Relaxed surfaces of Na2HgF4 (I41/amd)

Miller indices refer to the conventional cell with roughly a = 7.2 Å, c = 7.8 Å. A slab's termination, or an adsorbate's site, needn't be the most stable one. Unless it was free, the lattice is the bulk crystal's, which may come from another functional.

A (001) slab (40 F, 10 Hg and 20 Na atoms), relaxed in r2SCAN+rVV10 with the first 26 atoms held:
70
Lattice="7.1091 0 0 0 7.1091 0 0 0 33.0374" pbc="T T F"
Na 3.555 0 13.261
Na 3.555 3.555 13.261
F 2.189 5.332 13.646
F 4.921 5.332 13.646
Hg 0 5.332 14.172
F 0 0.411 14.697
F 0 3.143 14.697
Na 1.777 1.777 15.082
Na 5.332 1.777 15.082
F 3.555 0.411 15.468
F 3.555 3.143 15.468
Hg 3.555 5.332 15.993
F 1.366 5.332 16.519
F 5.743 5.332 16.519
Na 0 0 16.904
Na 0 3.555 16.904
F 1.366 1.777 17.29
F 5.743 1.777 17.29
Hg 3.555 1.777 17.815
F 3.555 3.966 18.34
F 3.555 6.698 18.34
Na 1.777 5.332 18.726
Na 5.332 5.332 18.726
F 0 3.966 19.112
F 0 6.698 19.112
Hg 0 1.777 19.637
F 0 1.74 7.604
Na 2.042 1.916 7.733
Na 5.067 1.916 7.733
F 3.555 3.436 7.77
F 3.555 0.461 8.231
Hg 3.555 5.389 8.869
F 1.39 5.366 9.211
F 5.719 5.366 9.211
Na 0 0.117 9.341
Na 0 3.552 9.402
F 1.436 1.865 9.988
F 5.673 1.865 9.988
Hg 3.555 1.759 10.63
F 3.555 3.983 11.057
F 3.555 6.665 11.101
Na 1.73 5.343 11.428
Na 5.379 5.343 11.428
F 0 6.76 11.696
F 0 3.962 11.757
Hg 0 1.796 12.257
F 2.193 1.776 12.872
F 4.917 1.776 12.872
F 2.186 1.782 20.162
F 4.923 1.782 20.162
Na 3.555 7.076 20.529
Na 3.555 3.573 20.587
F 2.168 5.32 20.929
F 4.941 5.32 20.929
Hg 0 5.332 21.505
F 0 0.402 22.115
F 0 3.133 22.051
Na 1.739 1.784 22.337
Na 5.37 1.784 22.337
F 3.555 0.428 22.66
F 3.555 3.123 22.852
Hg 3.555 5.344 23.465
F 1.365 5.288 23.788
F 5.744 5.288 23.788
Na 0 3.574 24.287
Na 0 7.042 24.342
F 1.438 1.802 24.625
F 5.671 1.802 24.625
Hg 3.555 1.523 24.814
F 3.555 6.541 25.481
